Relaxed structures from a DFT study of acetone adsorbed on hydroxylated α-Al2O3(0001), with 15.3 bridging OH per nm²

They can include metastable forms and reference structures, such as a clean host or a free molecule. Learned potentials proposed many of the starting structures, and made any amorphous part.

The free adsorbate (C3H6O), relaxed in r2SCAN+rVV10:
10
C3H6O
C 1.261 0.256 -0.088
C 0.06 -0.614 0.187
C -1.289 0.036 0.001
O 0.171 -1.767 0.535
H 1.175 0.736 -1.066
H 1.304 1.061 0.651
H 2.173 -0.333 -0.037
H -1.338 0.988 0.534
H -2.079 -0.628 0.342
H -1.438 0.264 -1.058

A slab (Al49C3H27O85), relaxed in r2SCAN+rVV10 with the first 35 atoms held:
164
Lattice="12.5758 0 0 -6.2879 10.891 0 0 0 28" pbc="T T F"
Al 0.001 0 5
Al 8.085 1.556 5
Al 3.594 3.112 5
Al -0.897 4.668 5
Al 7.187 6.224 5
Al 2.696 7.78 5
Al -1.796 9.335 5
O 11.002 0.59 5.137
O 1.299 1.069 5.137
O 3.871 1.453 5.137
O 6.511 2.146 5.137
O 9.383 2.625 5.137
O -0.621 3.009 5.137
O 2.019 3.702 5.137
O 4.892 4.181 5.137
O 7.464 4.565 5.137
O -2.472 5.258 5.137
O 0.401 5.737 5.137
O 2.972 6.121 5.137
O 5.612 6.814 5.137
O -4.091 7.293 5.137
O -1.519 7.677 5.137
O 1.121 8.369 5.137
O 3.994 8.848 5.137
O 6.565 9.233 5.137
O -3.37 9.925 5.137
O -0.498 10.404 5.137
O 2.074 10.789 5.137
Al 5.391 1.038 6.002
Al 0.899 2.594 6.002
Al 8.984 4.149 6.002
Al 4.492 5.705 6.002
Al 0.001 7.261 6.002
Al -4.49 8.817 6.002
Al 3.594 10.373 6.002
Al 2.696 0.519 6.28
Al 10.78 2.075 6.281
Al 6.289 3.631 6.28
Al 1.796 5.187 6.282
Al -2.694 6.742 6.281
Al 5.39 8.299 6.281
Al 0.899 9.854 6.28
O 4.275 0.066 7.28
O 6.789 0.559 7.278
O 9.599 0.933 7.279
O -0.216 1.621 7.281
O 2.298 2.115 7.279
O 5.107 2.49 7.279
O 7.869 3.177 7.281
O 10.382 3.67 7.278
O 0.615 4.043 7.279
O 3.376 4.733 7.282
O 5.89 5.227 7.279
O 8.698 5.6 7.279
O -1.115 6.289 7.279
O 1.399 6.782 7.277
O 4.207 7.156 7.281
O 6.969 7.844 7.282
O -3.093 8.338 7.278
O -0.284 8.713 7.276
O 2.48 9.402 7.279
O 4.993 9.895 7.279
O -4.775 10.268 7.279
Al 8.088 1.554 8.15
Al 3.594 3.111 8.149
Al -1.794 9.333 8.149
Al 0.002 0 8.151
Al -0.896 4.668 8.152
Al 7.187 6.221 8.151
Al 2.694 7.779 8.153
Al 5.389 1.037 8.609
Al 0.895 2.597 8.613
Al 8.982 4.149 8.61
Al 4.484 5.708 8.613
Al -0.001 7.26 8.612
Al -4.494 8.817 8.611
Al 3.592 10.372 8.612
O 8.361 0.12 9.463
O 11.186 0.478 9.47
O 1.112 0.965 9.465
O 3.872 1.678 9.461
O 6.696 2.033 9.466
O 9.196 2.52 9.467
O -0.623 3.23 9.466
O 2.2 3.589 9.476
O 4.708 4.078 9.466
O 7.462 4.788 9.464
O -2.29 5.144 9.466
O 0.21 5.626 9.459
O 2.967 6.343 9.469
O 5.793 6.698 9.475
O 8.297 7.188 9.466
O -1.522 7.901 9.46
O 1.307 8.265 9.456
O 3.808 8.744 9.468
O 6.564 9.456 9.465
O -3.187 9.813 9.467
O -0.685 10.3 9.465
Al 2.696 0.518 10.377
Al 10.78 2.074 10.389
Al 6.292 3.629 10.376
Al 1.786 5.185 10.41
Al -2.692 6.74 10.383
Al 5.39 8.299 10.387
Al 0.899 9.85 10.383
Al 12.555 0.023 10.723
Al 8.064 1.572 10.721
Al 3.574 3.133 10.717
Al -0.919 4.686 10.724
Al 7.164 6.246 10.725
Al 2.669 7.794 10.724
Al -1.82 9.354 10.721
O 6.939 0.442 11.61
H 4.833 0.593 11.641
O 9.604 1.097 11.569
O -0.422 1.543 11.631
O 2.462 1.994 11.615
O 5.12 2.653 11.563
O 7.667 3.096 11.628
O -2.05 3.555 11.609
H 8.429 3.701 11.642
O 0.611 4.225 11.595
O 3.181 4.653 11.625
O 6.059 5.103 11.635
H 3.91 5.295 11.616
O 8.707 5.768 11.568
O -1.325 6.213 11.619
O 1.521 6.68 11.567
H -0.565 6.821 11.632
O 4.215 7.322 11.572
O 6.765 7.767 11.631
O -2.943 8.223 11.61
H 7.52 8.379 11.649
O -0.278 8.883 11.564
O 2.272 9.318 11.63
O 5.146 9.779 11.616
H 3.024 9.934 11.649
O -4.766 10.437 11.566
O -2.216 10.879 11.627
H 0.321 2.171 11.656
H 7.34 0.147 12.431
H 2.905 1.663 12.4
H -1.651 3.284 12.44
H 6.536 4.778 12.404
H -2.537 7.93 12.429
H 5.558 9.487 12.432
H 9.773 1.361 12.472
H 5.314 2.925 12.459
H 0.737 4.548 12.495
H 8.884 6.03 12.47
H 1.667 6.482 12.499
H 4.354 7.621 12.47
H -0.107 9.125 12.473
H -4.6 10.704 12.47
H 4.518 5.525 13.755
H 1.874 2.923 14.048
O 1.547 5.442 14.115
H 3.651 3.024 14.258
C 2.603 4.9 14.394
C 2.685 3.413 14.584
C 3.86 5.687 14.616
H 3.634 6.748 14.703
H 4.39 5.336 15.504
H 2.592 3.203 15.654

A slab (Al49C3H27O85), relaxed in r2SCAN+rVV10 with the first 35 atoms held:
164
Lattice="12.5758 0 0 -6.2879 10.891 0 0 0 28" pbc="T T F"
Al 0.001 0 5
Al 8.085 1.556 5
Al 3.594 3.112 5
Al -0.897 4.668 5
Al 7.187 6.224 5
Al 2.696 7.78 5
Al -1.796 9.335 5
O 11.002 0.59 5.137
O 1.299 1.069 5.137
O 3.871 1.453 5.137
O 6.511 2.146 5.137
O 9.383 2.625 5.137
O -0.621 3.009 5.137
O 2.019 3.702 5.137
O 4.892 4.181 5.137
O 7.464 4.565 5.137
O -2.472 5.258 5.137
O 0.401 5.737 5.137
O 2.972 6.121 5.137
O 5.612 6.814 5.137
O -4.091 7.293 5.137
O -1.519 7.677 5.137
O 1.121 8.369 5.137
O 3.994 8.848 5.137
O 6.565 9.233 5.137
O -3.37 9.925 5.137
O -0.498 10.404 5.137
O 2.074 10.789 5.137
Al 5.391 1.038 6.002
Al 0.899 2.594 6.002
Al 8.984 4.149 6.002
Al 4.492 5.705 6.002
Al 0.001 7.261 6.002
Al -4.49 8.817 6.002
Al 3.594 10.373 6.002
Al 2.696 0.52 6.28
Al 10.78 2.075 6.281
Al 6.288 3.631 6.281
Al 1.798 5.187 6.281
Al -2.694 6.742 6.281
Al 5.39 8.298 6.281
Al 0.899 9.854 6.281
O 4.275 0.066 7.28
O 6.789 0.56 7.278
O 9.598 0.933 7.279
O -0.216 1.621 7.28
O 2.298 2.114 7.276
O 5.107 2.489 7.279
O 7.868 3.178 7.282
O 10.381 3.672 7.279
O 0.614 4.044 7.277
O 3.378 4.733 7.279
O 5.892 5.227 7.277
O 8.7 5.601 7.28
O -1.116 6.289 7.282
O 1.398 6.783 7.279
O 4.208 7.157 7.28
O 6.971 7.845 7.28
O -3.092 8.339 7.279
O -0.283 8.712 7.278
O 2.479 9.4 7.282
O 4.992 9.894 7.279
O -4.775 10.268 7.279
Al 7.186 6.223 8.149
Al -1.794 9.335 8.147
Al 8.086 1.554 8.151
Al 3.593 3.111 8.15
Al -0.895 4.666 8.152
Al 2.696 7.777 8.156
Al -6.287 10.89 8.151
Al 5.387 1.041 8.611
Al 0.897 2.594 8.611
Al 8.981 4.151 8.611
Al 4.486 5.706 8.613
Al 0 7.259 8.611
Al -4.495 8.819 8.611
Al 3.591 10.37 8.612
O 8.361 0.121 9.465
O 11.185 0.477 9.468
O 1.111 0.963 9.466
O 3.869 1.676 9.463
O 6.695 2.034 9.47
O 9.197 2.522 9.467
O -0.627 3.23 9.459
O 2.205 3.588 9.46
O 4.709 4.075 9.462
O 7.465 4.79 9.467
O -2.293 5.144 9.48
O 0.21 5.627 9.462
O 2.966 6.344 9.463
O 5.797 6.702 9.466
O 8.3 7.19 9.466
O -1.518 7.901 9.466
O 1.302 8.259 9.47
O 3.804 8.743 9.47
O 6.563 9.455 9.465
O -3.187 9.814 9.468
O -0.683 10.302 9.464
Al 2.695 0.52 10.388
Al 10.78 2.073 10.381
Al 6.288 3.63 10.388
Al 1.796 5.18 10.399
Al -2.692 6.742 10.383
Al 5.387 8.296 10.389
Al 0.902 9.852 10.384
Al 12.553 0.02 10.723
Al 8.063 1.578 10.722
Al 3.572 3.134 10.719
Al -0.91 4.683 10.725
Al 7.163 6.244 10.716
Al 2.669 7.788 10.733
Al -1.819 9.361 10.713
O 6.947 0.442 11.618
O 9.605 1.104 11.569
O -0.42 1.544 11.626
O 2.443 2 11.601
H 0.333 2.161 11.639
O 5.112 2.654 11.568
O 7.663 3.098 11.632
O -2.032 3.554 11.627
O 0.625 4.204 11.561
O 3.17 4.649 11.618
O 6.043 5.111 11.61
O 8.702 5.783 11.592
O -1.306 6.219 11.628
O 1.531 6.667 11.59
H -0.539 6.819 11.615
O 4.217 7.319 11.562
O 6.765 7.764 11.629
O -2.935 8.223 11.616
H 7.51 8.389 11.646
O -0.284 8.894 11.581
O 2.271 9.317 11.634
O 5.139 9.779 11.61
O -4.769 10.432 11.569
O -2.22 10.877 11.629
H 4.813 0.612 11.651
H 8.415 3.712 11.664
H 3.91 5.277 11.656
H 3.031 9.923 11.652
H 7.375 0.153 12.427
H 2.819 1.738 12.444
H -1.585 3.225 12.412
H 6.444 4.824 12.434
H -2.489 7.925 12.412
H 5.526 9.49 12.439
H 9.767 1.381 12.47
H 5.266 2.928 12.472
H 0.818 4.41 12.482
H 8.787 6.167 12.465
H 1.772 6.381 12.478
H 4.382 7.531 12.48
H -0.157 9.256 12.457
H -4.602 10.699 12.472
H -1.949 5.191 13.788
O 0.913 5.426 14.154
H 0.616 7.933 14.185
H -1.173 7.829 14.301
C -0.133 5.954 14.487
C -1.377 5.151 14.723
C -0.223 7.442 14.675
H -1.126 4.114 14.937
H -1.994 5.573 15.518
H -0.193 7.656 15.748

A slab (Al49C3H27O85), relaxed in r2SCAN+rVV10 with the first 35 atoms held:
164
Lattice="12.5758 0 0 -6.2879 10.891 0 0 0 28" pbc="T T F"
Al 0.001 0 5
Al 8.085 1.556 5
Al 3.594 3.112 5
Al -0.897 4.668 5
Al 7.187 6.224 5
Al 2.696 7.78 5
Al -1.796 9.335 5
O 11.002 0.59 5.137
O 1.299 1.069 5.137
O 3.871 1.453 5.137
O 6.511 2.146 5.137
O 9.383 2.625 5.137
O -0.621 3.009 5.137
O 2.019 3.702 5.137
O 4.892 4.181 5.137
O 7.464 4.565 5.137
O -2.472 5.258 5.137
O 0.401 5.737 5.137
O 2.972 6.121 5.137
O 5.612 6.814 5.137
O -4.091 7.293 5.137
O -1.519 7.677 5.137
O 1.121 8.369 5.137
O 3.994 8.848 5.137
O 6.565 9.233 5.137
O -3.37 9.925 5.137
O -0.498 10.404 5.137
O 2.074 10.789 5.137
Al 5.391 1.038 6.002
Al 0.899 2.594 6.002
Al 8.984 4.149 6.002
Al 4.492 5.705 6.002
Al 0.001 7.261 6.002
Al -4.49 8.817 6.002
Al 3.594 10.373 6.002
Al 2.696 0.519 6.28
Al 10.78 2.075 6.281
Al 6.289 3.631 6.281
Al 1.797 5.187 6.282
Al -2.694 6.742 6.281
Al 5.39 8.299 6.281
Al 0.899 9.854 6.28
O 4.275 0.066 7.28
O 6.789 0.559 7.278
O 9.599 0.933 7.279
O -0.216 1.621 7.281
O 2.298 2.115 7.279
O 5.107 2.49 7.279
O 7.869 3.177 7.281
O 10.382 3.671 7.278
O 0.615 4.043 7.279
O 3.376 4.733 7.282
O 5.89 5.227 7.279
O 8.699 5.601 7.279
O -1.115 6.289 7.279
O 1.399 6.782 7.277
O 4.207 7.156 7.281
O 6.969 7.845 7.282
O -3.093 8.338 7.278
O -0.284 8.713 7.277
O 2.48 9.402 7.279
O 4.993 9.895 7.279
O -4.774 10.268 7.279
Al -1.794 9.333 8.149
Al 0.002 0 8.151
Al 8.088 1.554 8.15
Al 3.594 3.111 8.15
Al -0.896 4.668 8.153
Al 7.187 6.222 8.151
Al 2.694 7.78 8.152
Al 5.389 1.037 8.609
Al 0.896 2.597 8.613
Al 8.983 4.149 8.61
Al 4.484 5.708 8.613
Al 0 7.26 8.612
Al -4.494 8.818 8.611
Al 3.592 10.373 8.612
O 8.361 0.121 9.464
O 11.187 0.478 9.47
O 1.113 0.966 9.466
O 3.872 1.678 9.461
O 6.696 2.033 9.466
O 9.197 2.52 9.467
O -0.623 3.23 9.467
O 2.201 3.589 9.476
O 4.708 4.078 9.466
O 7.463 4.789 9.464
O -2.29 5.144 9.466
O 0.21 5.626 9.46
O 2.967 6.343 9.469
O 5.794 6.698 9.475
O 8.297 7.188 9.466
O -1.521 7.901 9.461
O 1.307 8.265 9.456
O 3.808 8.745 9.467
O 6.564 9.457 9.464
O -3.187 9.814 9.467
O -0.685 10.301 9.466
Al 2.697 0.519 10.378
Al 10.781 2.074 10.389
Al 6.293 3.629 10.375
Al 1.787 5.186 10.411
Al -2.692 6.739 10.383
Al 5.39 8.299 10.386
Al 0.899 9.85 10.383
Al 12.556 0.024 10.723
Al 8.064 1.572 10.721
Al 3.575 3.134 10.718
Al -0.918 4.686 10.725
Al 7.164 6.246 10.725
Al 2.669 7.794 10.724
Al -1.82 9.354 10.721
O 6.94 0.443 11.611
H 4.833 0.593 11.641
O 9.605 1.097 11.569
O -0.421 1.544 11.632
O 2.463 1.994 11.617
O 5.121 2.652 11.562
O 7.667 3.097 11.628
O -2.049 3.555 11.61
H 8.429 3.701 11.642
O 0.613 4.224 11.595
O 3.183 4.654 11.625
O 6.058 5.103 11.635
H 3.912 5.295 11.617
O 8.707 5.768 11.568
O -1.324 6.213 11.619
O 1.521 6.681 11.566
H -0.565 6.821 11.632
O 4.215 7.324 11.571
O 6.765 7.767 11.631
O -2.943 8.223 11.611
H 7.521 8.379 11.649
O -0.278 8.883 11.565
O 2.273 9.319 11.63
O 5.147 9.779 11.616
H 3.024 9.935 11.649
O -4.765 10.437 11.567
O -2.216 10.879 11.628
H 0.321 2.171 11.658
H 7.343 0.147 12.431
H 2.909 1.663 12.401
H -1.649 3.284 12.44
H 6.534 4.778 12.404
H -2.536 7.929 12.429
H 5.561 9.488 12.432
H 9.773 1.363 12.473
H 5.322 2.917 12.458
H 0.743 4.538 12.498
H 8.884 6.03 12.47
H 1.658 6.486 12.499
H 4.353 7.632 12.466
H -0.109 9.129 12.473
H -4.6 10.704 12.47
H 4.523 5.629 13.749
H 1.967 2.943 14.073
O 1.545 5.445 14.117
H 3.742 3.116 14.242
C 2.625 4.948 14.389
C 2.769 3.468 14.587
C 3.85 5.787 14.598
H 3.583 6.841 14.66
H 4.383 5.478 15.5
H 2.708 3.26 15.661

A slab (Al49C3H27O85), relaxed in r2SCAN+rVV10 with the first 35 atoms held:
164
Lattice="12.5758 0 0 -6.2879 10.891 0 0 0 28" pbc="T T F"
Al 0.001 0 5
Al 8.085 1.556 5
Al 3.594 3.112 5
Al -0.897 4.668 5
Al 7.187 6.224 5
Al 2.696 7.78 5
Al -1.796 9.335 5
O 11.002 0.59 5.137
O 1.299 1.069 5.137
O 3.871 1.453 5.137
O 6.511 2.146 5.137
O 9.383 2.625 5.137
O -0.621 3.009 5.137
O 2.019 3.702 5.137
O 4.892 4.181 5.137
O 7.464 4.565 5.137
O -2.472 5.258 5.137
O 0.401 5.737 5.137
O 2.972 6.121 5.137
O 5.612 6.814 5.137
O -4.091 7.293 5.137
O -1.519 7.677 5.137
O 1.121 8.369 5.137
O 3.994 8.848 5.137
O 6.565 9.233 5.137
O -3.37 9.925 5.137
O -0.498 10.404 5.137
O 2.074 10.789 5.137
Al 5.391 1.038 6.002
Al 0.899 2.594 6.002
Al 8.984 4.149 6.002
Al 4.492 5.705 6.002
Al 0.001 7.261 6.002
Al -4.49 8.817 6.002
Al 3.594 10.373 6.002
Al 2.696 0.519 6.281
Al 10.78 2.075 6.281
Al 6.289 3.631 6.281
Al 1.797 5.187 6.281
Al -2.695 6.743 6.281
Al 5.391 8.299 6.282
Al 0.898 9.855 6.28
O 4.275 0.065 7.279
O 6.789 0.559 7.277
O 9.598 0.933 7.28
O -0.216 1.621 7.282
O 2.296 2.116 7.277
O 5.106 2.489 7.277
O 7.869 3.178 7.28
O 10.382 3.671 7.278
O 0.615 4.045 7.278
O 3.376 4.733 7.282
O 5.89 5.228 7.28
O 8.699 5.601 7.28
O -1.114 6.289 7.279
O 1.4 6.783 7.279
O 4.208 7.156 7.28
O 6.969 7.844 7.283
O -3.093 8.338 7.278
O -0.283 8.712 7.279
O 2.479 9.401 7.281
O 4.993 9.895 7.28
O -4.775 10.268 7.279
Al -0.897 4.667 8.147
Al 2.697 7.779 8.149
Al 0.003 -0.001 8.153
Al 8.084 1.555 8.151
Al 3.595 3.109 8.151
Al 7.188 6.222 8.154
Al -1.796 9.335 8.15
Al 5.386 1.039 8.613
Al 0.897 2.593 8.612
Al 8.978 4.15 8.612
Al 4.49 5.703 8.611
Al -0.003 7.264 8.61
Al -4.493 8.818 8.613
Al 3.592 10.376 8.612
O 8.361 0.12 9.464
O 11.187 0.478 9.471
O 1.113 0.966 9.47
O 3.86 1.674 9.453
O 6.699 2.034 9.462
O 9.199 2.521 9.466
O -0.621 3.234 9.465
O 2.199 3.591 9.471
O 4.703 4.075 9.465
O 7.46 4.788 9.466
O -2.289 5.146 9.466
O 0.214 5.636 9.463
O 2.974 6.346 9.468
O 5.791 6.7 9.476
O 8.296 7.187 9.467
O -1.521 7.899 9.463
O 1.305 8.258 9.469
O 3.809 8.746 9.468
O 6.565 9.457 9.466
O -3.188 9.812 9.467
O -0.683 10.299 9.463
Al 2.699 0.519 10.398
Al 10.781 2.074 10.387
Al 6.286 3.625 10.396
Al 1.797 5.185 10.381
Al -2.696 6.742 10.387
Al 5.394 8.298 10.388
Al 0.898 9.855 10.388
Al 12.558 0.023 10.725
Al 8.063 1.577 10.721
Al 3.573 3.123 10.721
Al -0.923 4.689 10.714
Al 7.163 6.24 10.728
Al 2.672 7.804 10.717
Al -1.819 9.355 10.72
O 5.121 2.653 11.537
O 6.935 0.446 11.605
O 9.605 1.098 11.568
O -0.42 1.546 11.632
O 2.457 1.999 11.623
O 7.668 3.098 11.628
O -2.043 3.556 11.61
H 8.422 3.711 11.646
O 0.615 4.226 11.578
O 3.178 4.657 11.626
O 6.037 5.111 11.615
H 3.943 5.258 11.611
O 8.707 5.765 11.568
O -1.32 6.209 11.628
O 1.555 6.667 11.617
H -0.575 6.833 11.647
O 4.207 7.337 11.593
O 6.766 7.765 11.631
O -2.945 8.222 11.606
H 7.521 8.378 11.649
O -0.277 8.876 11.568
O 2.272 9.323 11.629
O 5.151 9.778 11.62
H 3.017 9.947 11.649
O -4.768 10.438 11.576
O -2.217 10.871 11.622
H 4.818 0.601 11.652
H 0.338 2.156 11.651
H 7.314 0.174 12.444
H -1.635 3.267 12.43
H 6.423 4.785 12.432
H 1.999 6.375 12.417
H -2.556 7.944 12.439
H 5.583 9.493 12.43
H 9.767 1.364 12.473
H 2.868 1.77 12.465
H 5.232 2.745 12.486
H 0.724 4.594 12.455
H 8.877 6.02 12.474
H 4.338 7.719 12.461
H -0.119 9.151 12.471
H -4.59 10.724 12.472
H 4.4 5.594 13.794
H 1.543 3.258 13.974
O 4.026 2.691 14.146
C 3.558 3.774 14.446
H 1.766 4.983 14.429
C 2.076 3.954 14.62
C 4.432 4.97 14.693
H 5.461 4.661 14.867
H 4.065 5.57 15.529
H 1.826 3.731 15.662

The free adsorbate (C3H6O), relaxed in r2SCAN+rVV10:
10
C3H6O
C -0.45 -1.209 -0.006
C -0.547 0.286 -0.184
C 0.71 1.073 0.092
O -1.575 0.824 -0.527
H 0.396 -1.61 -0.57
H -0.26 -1.439 1.045
H -1.373 -1.687 -0.323
H 1.106 0.829 1.081
H 0.512 2.139 0.02
H 1.483 0.794 -0.629
